Relaxed surfaces of BSb4Cu15S20 (I-4)

Miller indices refer to the conventional cell with roughly a = 11.9 Å, c = 10.6 Å. A slab's termination, or an adsorbate's site, needn't be the most stable one. Unless it was free, the lattice is the bulk crystal's, which may come from another functional.

A (312) slab (3 B, 45 Cu, 60 S and 12 Sb atoms), relaxed in r2SCAN with the first 40 atoms held:
120
Lattice="9.8994 0 0 1.4856 24.505 0 0 0 21.647" pbc="T T F"
S 2.861 8.969 10.196
S 7.761 0.465 10.398
S 2.098 5.423 10.448
S 2.34 22.382 10.403
S 1.232 1.51 10.45
S 5.027 2.803 10.496
S 5.634 6.38 10.544
S 9.341 7.748 10.467
S 6.332 10.276 10.504
S 9.862 11.362 10.467
S 3.683 12.711 10.512
S 10.595 15.305 10.501
S 8.444 21.101 10.498
S 7.116 13.883 10.613
S 4.467 16.564 10.616
S 7.508 17.584 10.622
S 1.361 18.768 10.627
S 5.087 19.711 10.647
S 8.455 4.052 10.667
S 5.757 23.632 10.726
Cu 3.54 7.032 11.153
Cu 0.856 9.387 11.158
Cu 4.16 10.563 11.183
Cu 5.002 14.453 11.232
Cu 2.964 20.302 11.235
Sb 9.996 22.82 11.237
Sb 2.757 3.227 11.257
Cu 9.899 5.699 11.284
Sb 7.108 8.131 11.348
Cu 7.796 11.825 11.284
Sb 1.424 13.122 11.294
Cu 8.439 15.621 11.315
Cu 2.306 16.794 11.251
B 5.693 17.951 11.284
Cu 9.078 19.069 11.295
Cu 6.353 21.469 11.308
Cu 3.589 24.077 11.284
Cu 5.722 0.814 11.404
Cu 9.087 2.005 11.424
Cu 6.348 4.39 11.451
S 3.48 1.305 7.444
S 6.987 2.448 7.393
S 0.78 3.759 7.428
S 5.593 12.087 7.439
S 9.379 13.357 7.415
S 6.355 15.92 7.444
S 10.596 20.89 7.37
S 7.903 23.252 7.406
S 11.364 24.495 7.431
S 4.22 4.961 7.518
S 7.755 6.321 7.512
S 9.779 17.046 7.486
S 3.615 18.311 7.467
S 4.282 21.917 7.533
S 1.676 7.625 7.563
S 4.677 8.615 7.631
S 8.458 9.755 7.62
S 2.274 10.694 7.583
S 2.899 14.61 7.689
S 7.068 19.543 7.675
Cu 7.814 0.444 8.051
Cu 1.296 1.608 8.107
Cu 4.907 2.963 8.143
Cu 2.159 5.501 8.11
Cu 10.019 11.223 8.113
Cu 2.162 22.515 8.08
Sb 8.463 4.157 8.205
Cu 5.524 6.587 8.207
Cu 9.426 7.834 8.163
Cu 6.341 10.068 8.175
Cu 3.477 12.531 8.164
Sb 7.141 13.79 8.157
Cu 10.703 15.084 8.181
Sb 1.396 18.761 8.184
Cu 8.453 21.149 8.164
B 2.878 8.983 8.274
Cu 4.229 16.242 8.328
Cu 7.703 17.556 8.345
Sb 5.723 23.69 8.265
Cu 5.024 19.908 8.372
S 5.711 17.945 13.205
S 3.627 6.947 13.463
S 0.677 9.336 13.491
S 4.358 10.438 13.504
S 9.835 5.798 13.57
S 7.845 11.664 13.592
S 5.034 14.235 13.565
S 8.588 15.454 13.625
Cu 6.448 15.909 13.629
S 2.218 16.748 13.597
S 9.223 19.165 13.612
Cu 7.055 19.678 13.602
S 2.913 20.513 13.563
S 6.432 21.794 13.636
S 3.585 24.255 13.598
Cu 9.81 0.128 13.744
S 8.868 2.152 13.747
Cu 4.316 4.835 13.711
Cu 2.226 10.87 13.734
Cu 3.597 18.444 13.651
S 5.854 1.149 13.752
Cu 3.661 1.303 13.785
B 7.061 2.537 13.762
S 2.704 3.304 13.776
Cu 0.53 3.706 13.763
S 6.482 4.289 13.778
S 1.488 12.963 13.836
Cu 2.888 14.669 13.824
S 9.94 22.885 13.771
Cu 7.821 23.507 13.758
Cu 9.209 13.356 13.872
Cu 10.655 20.798 13.851
Cu 5.178 8.427 14.12
Cu 8.426 9.553 14.142
Cu 7.73 6.128 14.219
Sb 1.501 7.347 14.686
Sb 5.691 12.131 14.707
Sb 9.977 17.126 14.784
Sb 4.268 22.172 14.768
S 7.115 8.055 15.043

A (312) slab (3 B, 45 Cu, 60 S and 12 Sb atoms), relaxed in r2SCAN with the first 60 atoms held:
120
Lattice="9.8994 0 0 1.4856 24.505 0 0 0 21.647" pbc="T T F"
S 6.987 2.448 6.143
S 10.596 20.89 6.12
S 3.48 1.305 6.194
S 0.78 3.759 6.178
S 5.593 12.087 6.189
S 9.379 13.357 6.165
S 6.355 15.92 6.194
S 9.779 17.046 6.236
S 3.615 18.311 6.217
S 7.903 23.252 6.156
S 11.364 24.495 6.181
S 4.22 4.961 6.268
S 7.755 6.321 6.262
S 1.676 7.625 6.313
S 2.274 10.694 6.333
S 4.282 21.917 6.283
S 4.677 8.615 6.381
S 8.458 9.755 6.37
S 2.899 14.61 6.439
S 7.068 19.543 6.425
Cu 7.814 0.444 6.801
Cu 2.162 22.515 6.83
Cu 1.296 1.608 6.857
Cu 4.907 2.963 6.893
Cu 2.159 5.501 6.86
Cu 9.426 7.834 6.913
Cu 6.341 10.068 6.925
Cu 10.019 11.223 6.863
Cu 3.477 12.531 6.914
Sb 7.141 13.79 6.907
Cu 10.703 15.084 6.931
Sb 1.396 18.761 6.934
Cu 8.453 21.149 6.914
Sb 8.463 4.157 6.955
Cu 5.524 6.587 6.957
B 2.878 8.983 7.024
Sb 5.723 23.69 7.015
Cu 4.229 16.242 7.078
Cu 7.703 17.556 7.095
Cu 5.024 19.908 7.122
S 2.861 8.969 8.946
S 7.761 0.465 9.148
S 1.232 1.51 9.2
S 5.027 2.803 9.246
S 2.098 5.423 9.198
S 9.341 7.748 9.217
S 9.862 11.362 9.217
S 8.444 21.101 9.248
S 2.34 22.382 9.153
S 5.634 6.38 9.294
S 6.332 10.276 9.254
S 3.683 12.711 9.262
S 10.595 15.305 9.251
S 8.455 4.052 9.417
S 7.116 13.883 9.363
S 4.467 16.564 9.366
S 7.508 17.584 9.372
S 1.361 18.768 9.377
S 5.087 19.711 9.397
S 5.757 23.632 9.476
Cu 3.521 7.033 9.924
Cu 0.851 9.369 9.94
Cu 4.181 10.571 9.929
Sb 2.756 3.222 10.018
Cu 9.907 5.727 10.035
Cu 4.99 14.435 10.048
Cu 8.462 15.634 10.043
B 5.685 17.943 9.976
Cu 2.976 20.332 9.989
Sb 9.99 22.814 10.032
Cu 3.57 24.055 10.05
Cu 5.703 0.794 10.085
Cu 9.131 1.977 10.126
Cu 7.788 11.795 10.065
Sb 1.412 13.112 10.073
Cu 2.281 16.776 10.066
Cu 9.057 19.076 10.089
Cu 6.372 21.437 10.14
Cu 6.317 4.43 10.173
Sb 7.101 8.131 10.299
S 5.71 17.94 11.917
S 3.626 6.946 12.227
S 9.829 5.793 12.323
S 0.67 9.332 12.263
S 4.352 10.43 12.257
Cu 7.045 19.672 12.338
S 2.907 20.51 12.315
S 7.843 11.653 12.366
S 5.032 14.236 12.354
S 8.589 15.448 12.36
Cu 6.448 15.911 12.364
S 2.224 16.746 12.383
Cu 3.606 18.444 12.389
S 9.217 19.161 12.389
S 6.43 21.793 12.43
S 3.58 24.254 12.355
Cu 9.803 0.12 12.512
S 5.852 1.146 12.459
Cu 3.659 1.302 12.534
S 8.865 2.146 12.465
B 7.059 2.532 12.494
S 2.701 3.303 12.54
Cu 0.526 3.699 12.511
S 6.481 4.284 12.512
Cu 4.315 4.83 12.461
Cu 2.222 10.868 12.508
Cu 7.821 23.507 12.537
S 1.484 12.956 12.631
Cu 9.205 13.35 12.64
Cu 2.882 14.661 12.6
Cu 10.65 20.795 12.629
S 9.935 22.88 12.59
Cu 5.176 8.425 12.9
Cu 8.416 9.536 12.931
Cu 7.726 6.123 12.988
Sb 1.495 7.335 13.446
Sb 5.683 12.116 13.472
Sb 9.962 17.111 13.546
Sb 4.248 22.171 13.532
S 7.103 8.038 13.851

A (312) slab (3 B, 45 Cu, 60 S and 12 Sb atoms), relaxed in r2SCAN with the first 60 atoms held:
120
Lattice="9.8994 0 0 1.4856 24.505 0 0 0 21.647" pbc="T T F"
S 7.115 8.055 5.354
Sb 9.977 17.126 5.613
Sb 4.268 22.172 5.629
Sb 1.501 7.347 5.711
Sb 5.691 12.131 5.69
Cu 7.73 6.128 6.178
Cu 5.178 8.427 6.277
Cu 8.426 9.553 6.255
Cu 9.209 13.356 6.525
Cu 10.655 20.798 6.546
S 5.854 1.149 6.645
Cu 3.661 1.303 6.612
S 8.868 2.152 6.65
B 7.061 2.537 6.635
S 2.704 3.304 6.621
Cu 0.53 3.706 6.634
S 6.482 4.289 6.619
S 1.488 12.963 6.561
Cu 2.888 14.669 6.573
S 9.94 22.885 6.626
Cu 7.821 23.507 6.639
Cu 9.81 0.128 6.653
Cu 4.316 4.835 6.686
Cu 2.226 10.87 6.663
Cu 3.597 18.444 6.746
S 9.835 5.798 6.827
S 7.845 11.664 6.805
S 5.034 14.235 6.832
S 8.588 15.454 6.772
Cu 6.448 15.909 6.768
S 2.218 16.748 6.8
S 9.223 19.165 6.785
Cu 7.055 19.678 6.795
S 2.913 20.513 6.834
S 6.432 21.794 6.761
S 3.585 24.255 6.799
S 3.627 6.947 6.934
S 0.677 9.336 6.906
S 4.358 10.438 6.893
S 5.711 17.945 7.192
Cu 6.348 4.39 8.946
Cu 5.722 0.814 8.993
Cu 9.087 2.005 8.973
Sb 7.108 8.131 9.049
Sb 2.757 3.227 9.14
Cu 9.899 5.699 9.113
Cu 7.796 11.825 9.113
Sb 1.424 13.122 9.103
Cu 8.439 15.621 9.082
Cu 2.306 16.794 9.146
B 5.693 17.951 9.113
Cu 9.078 19.069 9.102
Cu 6.353 21.469 9.089
Cu 3.589 24.077 9.113
Cu 3.54 7.032 9.244
Cu 0.856 9.387 9.239
Cu 4.16 10.563 9.214
Cu 5.002 14.453 9.165
Cu 2.964 20.302 9.162
Sb 9.996 22.82 9.16
S 5.754 23.632 9.709
S 8.46 4.076 9.763
S 7.119 13.871 9.808
S 4.467 16.559 9.782
S 7.513 17.587 9.776
S 1.368 18.78 9.777
S 5.087 19.714 9.762
S 7.738 0.482 9.945
S 1.239 1.521 9.938
S 5.03 2.806 9.899
S 3.688 12.693 9.907
S 10.604 15.319 9.882
S 8.438 21.105 9.93
S 2.097 5.44 9.961
S 5.64 6.417 9.982
S 9.337 7.753 10.039
S 6.348 10.242 10.038
S 9.87 11.355 9.95
S 2.357 22.378 9.968
S 2.872 8.974 10.108
Cu 5.026 19.909 12.038
B 2.876 8.989 12.053
Cu 4.229 16.244 12.072
Cu 7.703 17.564 12.054
Sb 8.465 4.167 12.224
Cu 3.484 12.536 12.238
Cu 10.704 15.095 12.202
Sb 1.4 18.766 12.218
Sb 5.724 23.692 12.161
Cu 7.811 0.451 12.299
Cu 1.302 1.62 12.287
Cu 4.908 2.97 12.255
Cu 2.17 5.501 12.287
Cu 5.527 6.597 12.283
Cu 9.409 7.846 12.316
Cu 6.343 10.067 12.329
Cu 10.002 11.225 12.293
Sb 7.141 13.797 12.261
Cu 8.458 21.156 12.254
Cu 2.169 22.514 12.291
S 2.896 14.613 12.707
S 7.071 19.549 12.732
S 1.689 7.634 12.798
S 4.646 8.624 12.779
S 2.273 10.691 12.764
S 4.217 4.953 12.917
S 8.462 9.769 12.881
S 9.78 17.052 12.909
S 3.617 18.312 12.938
S 4.28 21.917 12.88
S 11.361 24.497 12.919
S 3.481 1.312 12.962
S 6.99 2.444 13.001
S 0.788 3.764 12.982
S 7.761 6.317 12.976
S 5.589 12.109 13.009
S 9.385 13.371 12.986
S 6.355 15.932 12.958
S 10.607 20.897 13.03
S 7.914 23.267 12.998

A (312) slab with H2O added as an adsorbate (3 B, 45 Cu, 2 H, 1 O, 60 S and 12 Sb atoms), relaxed in r2SCAN with the first 60 atoms held:
123
Lattice="9.8994 0 0 1.4856 24.505 0 0 0 21.647" pbc="T T F"
S 6.987 2.448 6.143
S 10.596 20.89 6.12
S 3.48 1.305 6.194
S 0.78 3.759 6.178
S 5.593 12.087 6.189
S 9.379 13.357 6.165
S 6.355 15.92 6.194
S 9.779 17.046 6.236
S 3.615 18.311 6.217
S 7.903 23.252 6.156
S 11.364 24.495 6.181
S 4.22 4.961 6.268
S 7.755 6.321 6.262
S 1.676 7.625 6.313
S 2.274 10.694 6.333
S 4.282 21.917 6.283
S 4.677 8.615 6.381
S 8.458 9.755 6.37
S 2.899 14.61 6.439
S 7.068 19.543 6.425
Cu 7.814 0.444 6.801
Cu 2.162 22.515 6.83
Cu 1.296 1.608 6.857
Cu 4.907 2.963 6.893
Cu 2.159 5.501 6.86
Cu 9.426 7.834 6.913
Cu 6.341 10.068 6.925
Cu 10.019 11.223 6.863
Cu 3.477 12.531 6.914
Sb 7.141 13.79 6.907
Cu 10.703 15.084 6.931
Sb 1.396 18.761 6.934
Cu 8.453 21.149 6.914
Sb 8.463 4.157 6.955
Cu 5.524 6.587 6.957
B 2.878 8.983 7.024
Sb 5.723 23.69 7.015
Cu 4.229 16.242 7.078
Cu 7.703 17.556 7.095
Cu 5.024 19.908 7.122
S 2.861 8.969 8.946
S 7.761 0.465 9.148
S 1.232 1.51 9.2
S 5.027 2.803 9.246
S 2.098 5.423 9.198
S 9.341 7.748 9.217
S 9.862 11.362 9.217
S 8.444 21.101 9.248
S 2.34 22.382 9.153
S 5.634 6.38 9.294
S 6.332 10.276 9.254
S 3.683 12.711 9.262
S 10.595 15.305 9.251
S 8.455 4.052 9.417
S 7.116 13.883 9.363
S 4.467 16.564 9.366
S 7.508 17.584 9.372
S 1.361 18.768 9.377
S 5.087 19.711 9.397
S 5.757 23.632 9.476
Cu 3.516 7.038 9.926
Cu 4.181 10.569 9.918
Sb 2.764 3.224 10.024
Cu 9.902 5.726 10.028
Cu 0.856 9.363 9.96
Sb 1.411 13.111 10.048
Cu 4.991 14.438 10.049
Cu 8.459 15.634 10.049
B 5.687 17.945 9.978
Cu 2.972 20.336 9.996
Cu 5.705 0.792 10.08
Cu 9.127 1.978 10.114
Cu 6.326 4.427 10.15
Cu 7.787 11.798 10.077
Cu 2.284 16.777 10.071
Cu 9.061 19.085 10.089
Cu 6.375 21.453 10.127
Cu 3.556 24.053 10.058
Sb 9.993 22.833 10.199
Sb 7.101 8.135 10.295
S 5.698 17.968 11.917
S 3.61 6.889 12.205
S 4.286 10.42 12.239
S 9.859 5.659 12.314
S 0.6 9.254 12.284
Cu 3.576 18.502 12.349
Cu 7.09 19.678 12.303
S 2.822 20.555 12.302
S 5.911 0.972 12.432
S 8.901 1.987 12.44
S 7.807 11.606 12.382
S 5.007 14.242 12.357
S 8.57 15.471 12.364
Cu 6.42 15.927 12.368
S 2.222 16.762 12.39
S 9.279 19.24 12.366
S 6.473 21.81 12.4
S 3.53 24.213 12.353
Cu 3.708 1.189 12.502
B 7.095 2.39 12.478
S 2.762 3.214 12.541
Cu 0.563 3.551 12.519
S 6.492 4.131 12.464
Cu 2.132 10.822 12.468
S 1.44 12.944 12.567
Cu 9.144 13.343 12.601
Cu 2.846 14.658 12.569
Cu 4.305 4.802 12.806
Cu 7.748 5.962 12.943
Cu 5.143 8.448 12.857
Cu 8.302 9.442 12.921
Cu 10.596 20.962 12.915
Cu 8.039 23.356 12.883
Cu 11.231 24.418 12.863
Sb 1.493 7.256 13.433
Sb 5.635 12.102 13.457
Sb 9.95 17.157 13.526
Sb 4.274 22.146 13.508
S 7.03 7.849 13.817
S 9.977 22.87 13.763
H 5.333 6.244 14.782
O 4.732 5.493 14.933
H 5.266 4.852 15.413

A (312) slab with H2O added as an adsorbate (3 B, 45 Cu, 2 H, 1 O, 60 S and 12 Sb atoms), relaxed in r2SCAN with the first 60 atoms held:
123
Lattice="9.8994 0 0 1.4856 24.505 0 0 0 21.647" pbc="T T F"
S 6.987 2.448 6.143
S 10.596 20.89 6.12
S 3.48 1.305 6.194
S 0.78 3.759 6.178
S 5.593 12.087 6.189
S 9.379 13.357 6.165
S 6.355 15.92 6.194
S 9.779 17.046 6.236
S 3.615 18.311 6.217
S 7.903 23.252 6.156
S 11.364 24.495 6.181
S 4.22 4.961 6.268
S 7.755 6.321 6.262
S 1.676 7.625 6.313
S 2.274 10.694 6.333
S 4.282 21.917 6.283
S 4.677 8.615 6.381
S 8.458 9.755 6.37
S 2.899 14.61 6.439
S 7.068 19.543 6.425
Cu 7.814 0.444 6.801
Cu 2.162 22.515 6.83
Cu 1.296 1.608 6.857
Cu 4.907 2.963 6.893
Cu 2.159 5.501 6.86
Cu 9.426 7.834 6.913
Cu 6.341 10.068 6.925
Cu 10.019 11.223 6.863
Cu 3.477 12.531 6.914
Sb 7.141 13.79 6.907
Cu 10.703 15.084 6.931
Sb 1.396 18.761 6.934
Cu 8.453 21.149 6.914
Sb 8.463 4.157 6.955
Cu 5.524 6.587 6.957
B 2.878 8.983 7.024
Sb 5.723 23.69 7.015
Cu 4.229 16.242 7.078
Cu 7.703 17.556 7.095
Cu 5.024 19.908 7.122
S 2.861 8.969 8.946
S 7.761 0.465 9.148
S 1.232 1.51 9.2
S 5.027 2.803 9.246
S 2.098 5.423 9.198
S 9.341 7.748 9.217
S 9.862 11.362 9.217
S 8.444 21.101 9.248
S 2.34 22.382 9.153
S 5.634 6.38 9.294
S 6.332 10.276 9.254
S 3.683 12.711 9.262
S 10.595 15.305 9.251
S 8.455 4.052 9.417
S 7.116 13.883 9.363
S 4.467 16.564 9.366
S 7.508 17.584 9.372
S 1.361 18.768 9.377
S 5.087 19.711 9.397
S 5.757 23.632 9.476
Cu 3.52 7.034 9.925
Cu 0.852 9.367 9.942
Cu 4.182 10.57 9.922
Sb 2.756 3.222 10.023
Cu 9.907 5.727 10.033
Cu 8.46 15.634 10.043
B 5.686 17.942 9.976
Cu 2.976 20.334 9.986
Cu 3.569 24.055 10.048
Cu 5.705 0.795 10.079
Cu 9.13 1.977 10.122
Cu 7.788 11.794 10.069
Sb 1.412 13.112 10.067
Cu 4.991 14.435 10.051
Cu 2.282 16.777 10.066
Cu 9.057 19.078 10.087
Cu 6.373 21.439 10.137
Sb 9.991 22.815 10.056
Cu 6.318 4.429 10.173
Sb 7.1 8.131 10.302
S 5.708 17.939 11.918
S 3.629 6.942 12.223
S 4.35 10.436 12.235
S 9.839 5.789 12.32
S 0.676 9.33 12.266
Cu 7.045 19.67 12.338
S 2.902 20.511 12.313
S 7.835 11.65 12.369
S 5.028 14.232 12.358
S 8.585 15.45 12.359
Cu 6.442 15.908 12.367
S 2.221 16.748 12.384
Cu 3.604 18.446 12.389
S 9.218 19.163 12.387
S 6.43 21.792 12.428
S 3.58 24.252 12.354
Cu 9.803 0.112 12.533
S 5.856 1.142 12.452
Cu 3.663 1.297 12.538
S 8.869 2.142 12.461
B 7.062 2.529 12.493
Cu 0.531 3.694 12.519
S 6.484 4.281 12.513
Cu 4.316 4.827 12.464
Cu 2.222 10.872 12.507
S 2.705 3.297 12.553
S 1.476 12.959 12.615
Cu 9.195 13.349 12.631
Cu 2.878 14.663 12.591
Cu 10.648 20.798 12.648
Cu 7.824 23.502 12.562
S 9.934 22.879 12.65
Cu 8.426 9.541 12.931
Cu 7.739 6.11 12.99
Cu 5.12 8.444 12.978
Sb 1.506 7.333 13.444
Sb 5.667 12.103 13.476
Sb 9.957 17.112 13.546
Sb 4.247 22.168 13.53
S 7.112 8.033 13.846
H 5.369 8.569 15.473
O 4.436 8.828 15.543
H 4.029 8.125 16.057

A (312) slab with NH3 added as an adsorbate (3 B, 45 Cu, 3 H, 1 N, 60 S and 12 Sb atoms), relaxed in r2SCAN with the first 60 atoms held:
124
Lattice="9.8994 0 0 1.4856 24.505 0 0 0 21.647" pbc="T T F"
S 6.987 2.448 6.143
S 10.596 20.89 6.12
S 3.48 1.305 6.194
S 0.78 3.759 6.178
S 5.593 12.087 6.189
S 9.379 13.357 6.165
S 6.355 15.92 6.194
S 9.779 17.046 6.236
S 3.615 18.311 6.217
S 7.903 23.252 6.156
S 11.364 24.495 6.181
S 4.22 4.961 6.268
S 7.755 6.321 6.262
S 1.676 7.625 6.313
S 2.274 10.694 6.333
S 4.282 21.917 6.283
S 4.677 8.615 6.381
S 8.458 9.755 6.37
S 2.899 14.61 6.439
S 7.068 19.543 6.425
Cu 7.814 0.444 6.801
Cu 2.162 22.515 6.83
Cu 1.296 1.608 6.857
Cu 4.907 2.963 6.893
Cu 2.159 5.501 6.86
Cu 9.426 7.834 6.913
Cu 6.341 10.068 6.925
Cu 10.019 11.223 6.863
Cu 3.477 12.531 6.914
Sb 7.141 13.79 6.907
Cu 10.703 15.084 6.931
Sb 1.396 18.761 6.934
Cu 8.453 21.149 6.914
Sb 8.463 4.157 6.955
Cu 5.524 6.587 6.957
B 2.878 8.983 7.024
Sb 5.723 23.69 7.015
Cu 4.229 16.242 7.078
Cu 7.703 17.556 7.095
Cu 5.024 19.908 7.122
S 2.861 8.969 8.946
S 7.761 0.465 9.148
S 1.232 1.51 9.2
S 5.027 2.803 9.246
S 2.098 5.423 9.198
S 9.341 7.748 9.217
S 9.862 11.362 9.217
S 8.444 21.101 9.248
S 2.34 22.382 9.153
S 5.634 6.38 9.294
S 6.332 10.276 9.254
S 3.683 12.711 9.262
S 10.595 15.305 9.251
S 8.455 4.052 9.417
S 7.116 13.883 9.363
S 4.467 16.564 9.366
S 7.508 17.584 9.372
S 1.361 18.768 9.377
S 5.087 19.711 9.397
S 5.757 23.632 9.476
Cu 0.858 9.362 9.942
Cu 4.184 10.562 9.936
Cu 3.525 7.023 9.952
Sb 1.415 13.111 10.041
B 5.686 17.946 9.979
Cu 2.971 20.334 10.008
Cu 5.716 0.811 10.06
Cu 9.119 1.989 10.111
Cu 9.91 5.719 10.052
Cu 7.787 11.795 10.071
Cu 4.991 14.44 10.058
Cu 8.457 15.633 10.054
Cu 2.285 16.777 10.073
Cu 9.056 19.089 10.094
Cu 6.376 21.459 10.134
Cu 3.557 24.069 10.07
Sb 2.763 3.223 10.209
Cu 6.314 4.417 10.16
Sb 9.999 22.828 10.196
Sb 7.107 8.134 10.289
S 5.682 17.979 11.918
S 9.815 5.602 12.341
S 3.609 6.689 12.258
S 0.705 9.245 12.267
S 4.341 10.36 12.264
Cu 3.572 18.621 12.319
Cu 7.064 19.701 12.292
S 2.778 20.667 12.319
S 3.575 24.389 12.347
S 5.757 1.045 12.353
S 8.865 2.087 12.372
S 6.379 4.212 12.449
S 7.872 11.674 12.371
S 5.022 14.229 12.362
S 8.582 15.537 12.375
Cu 6.414 15.934 12.373
S 2.244 16.834 12.39
S 9.273 19.341 12.37
S 6.445 21.839 12.408
Cu 2.202 10.854 12.466
Cu 2.867 14.724 12.548
S 1.487 12.971 12.559
Cu 9.198 13.426 12.6
Cu 3.627 1.631 12.842
Cu 5.078 8.279 12.827
Cu 9.794 0.058 12.869
B 7.017 2.419 12.887
Cu 0.571 3.548 12.941
Cu 4.153 4.462 12.876
Cu 7.677 5.985 12.933
Cu 8.436 9.537 12.864
Cu 10.539 21.134 12.915
Cu 7.915 23.468 12.893
Sb 1.478 7.195 13.436
Sb 5.68 12.081 13.452
Sb 9.967 17.247 13.516
Sb 4.247 22.286 13.486
S 7.102 7.979 13.652
S 9.904 23.077 13.728
S 2.558 3.293 13.82
N 7.031 2.322 14.495
H 7.339 1.386 14.77
H 6.094 2.482 14.865
H 7.667 3.009 14.899

A (312) slab with NH3 added as an adsorbate (3 B, 45 Cu, 3 H, 1 N, 60 S and 12 Sb atoms), relaxed in r2SCAN with the first 60 atoms held:
124
Lattice="9.8994 0 0 1.4856 24.505 0 0 0 21.647" pbc="T T F"
S 6.987 2.448 6.143
S 10.596 20.89 6.12
S 3.48 1.305 6.194
S 0.78 3.759 6.178
S 5.593 12.087 6.189
S 9.379 13.357 6.165
S 6.355 15.92 6.194
S 9.779 17.046 6.236
S 3.615 18.311 6.217
S 7.903 23.252 6.156
S 11.364 24.495 6.181
S 4.22 4.961 6.268
S 7.755 6.321 6.262
S 1.676 7.625 6.313
S 2.274 10.694 6.333
S 4.282 21.917 6.283
S 4.677 8.615 6.381
S 8.458 9.755 6.37
S 2.899 14.61 6.439
S 7.068 19.543 6.425
Cu 7.814 0.444 6.801
Cu 2.162 22.515 6.83
Cu 1.296 1.608 6.857
Cu 4.907 2.963 6.893
Cu 2.159 5.501 6.86
Cu 9.426 7.834 6.913
Cu 6.341 10.068 6.925
Cu 10.019 11.223 6.863
Cu 3.477 12.531 6.914
Sb 7.141 13.79 6.907
Cu 10.703 15.084 6.931
Sb 1.396 18.761 6.934
Cu 8.453 21.149 6.914
Sb 8.463 4.157 6.955
Cu 5.524 6.587 6.957
B 2.878 8.983 7.024
Sb 5.723 23.69 7.015
Cu 4.229 16.242 7.078
Cu 7.703 17.556 7.095
Cu 5.024 19.908 7.122
S 2.861 8.969 8.946
S 7.761 0.465 9.148
S 1.232 1.51 9.2
S 5.027 2.803 9.246
S 2.098 5.423 9.198
S 9.341 7.748 9.217
S 9.862 11.362 9.217
S 8.444 21.101 9.248
S 2.34 22.382 9.153
S 5.634 6.38 9.294
S 6.332 10.276 9.254
S 3.683 12.711 9.262
S 10.595 15.305 9.251
S 8.455 4.052 9.417
S 7.116 13.883 9.363
S 4.467 16.564 9.366
S 7.508 17.584 9.372
S 1.361 18.768 9.377
S 5.087 19.711 9.397
S 5.757 23.632 9.476
Cu 3.525 7.035 9.924
Cu 4.18 10.568 9.926
Sb 2.765 3.225 10.02
Cu 9.903 5.724 10.03
Cu 0.856 9.366 9.951
Sb 1.412 13.111 10.05
Cu 8.458 15.634 10.048
B 5.687 17.946 9.978
Cu 2.972 20.336 9.995
Cu 5.706 0.792 10.078
Cu 9.126 1.978 10.116
Cu 6.327 4.43 10.144
Cu 7.787 11.797 10.076
Cu 4.991 14.437 10.051
Cu 2.284 16.778 10.071
Cu 9.061 19.085 10.088
Cu 6.376 21.453 10.128
Cu 3.557 24.053 10.06
Sb 9.993 22.833 10.2
Sb 7.104 8.136 10.294
S 5.698 17.969 11.918
S 3.594 6.854 12.208
S 9.827 5.663 12.315
S 0.608 9.274 12.271
S 4.301 10.407 12.25
Cu 3.578 18.508 12.347
Cu 7.088 19.683 12.3
S 2.815 20.557 12.304
S 5.897 0.969 12.434
S 8.883 1.991 12.443
S 6.453 4.127 12.449
S 7.813 11.618 12.38
S 5.011 14.238 12.357
S 8.572 15.478 12.365
Cu 6.42 15.926 12.366
S 2.227 16.766 12.389
S 9.28 19.253 12.366
S 6.478 21.817 12.401
S 3.513 24.218 12.355
Cu 3.693 1.196 12.501
B 7.076 2.395 12.477
S 2.745 3.225 12.531
Cu 0.545 3.555 12.504
Cu 2.153 10.829 12.467
S 1.447 12.946 12.572
Cu 9.153 13.353 12.601
Cu 2.851 14.662 12.568
Cu 7.701 5.96 12.93
Cu 5.115 8.398 12.858
Cu 8.321 9.459 12.91
Cu 10.595 20.978 12.933
Cu 8.052 23.361 12.895
Cu 11.209 24.419 12.869
Cu 4.237 4.782 13.064
Sb 1.474 7.262 13.406
Sb 5.641 12.1 13.459
Sb 9.954 17.168 13.523
Sb 4.272 22.151 13.502
S 7.038 7.879 13.793
S 9.974 22.873 13.809
N 4.732 5.278 15.019
H 5.38 6.063 14.95
H 5.223 4.53 15.497
H 3.968 5.569 15.618
